Relaxed crystal structures

MnSb2O6 (P42/mnm), relaxed in r2SCAN+rVV10:
{"group": "P4_2/mnm", "cell": {"a": 4.704, "c": 9.436}, "sites": [["Mn", "2a", 0, 0, 0], ["Sb", "4e", 0, 0, 0.3325], ["O", "4f", 0.3125, 0.3125, 0], ["O", "8j", 0.2993, 0.2993, 0.3246]]}

Mn2ScSbO6 (P21/c), relaxed in r2SCAN+rVV10:
{"group": "P2_1/n", "cell": {"a": 5.283, "b": 5.45, "c": 7.714, "beta": 89.92}, "sites": [["Mn", "4e", 0.991, 0.0482, 0.2472], ["Sc", "2c", 0, 0.5, 0], ["Sb", "2b", 0.5, 0, 0], ["O", "4e", 0.126, 0.4328, 0.2593], ["O", "4e", 0.6738, 0.305, 0.0719], ["O", "4e", 0.6901, 0.3195, 0.4378]]}
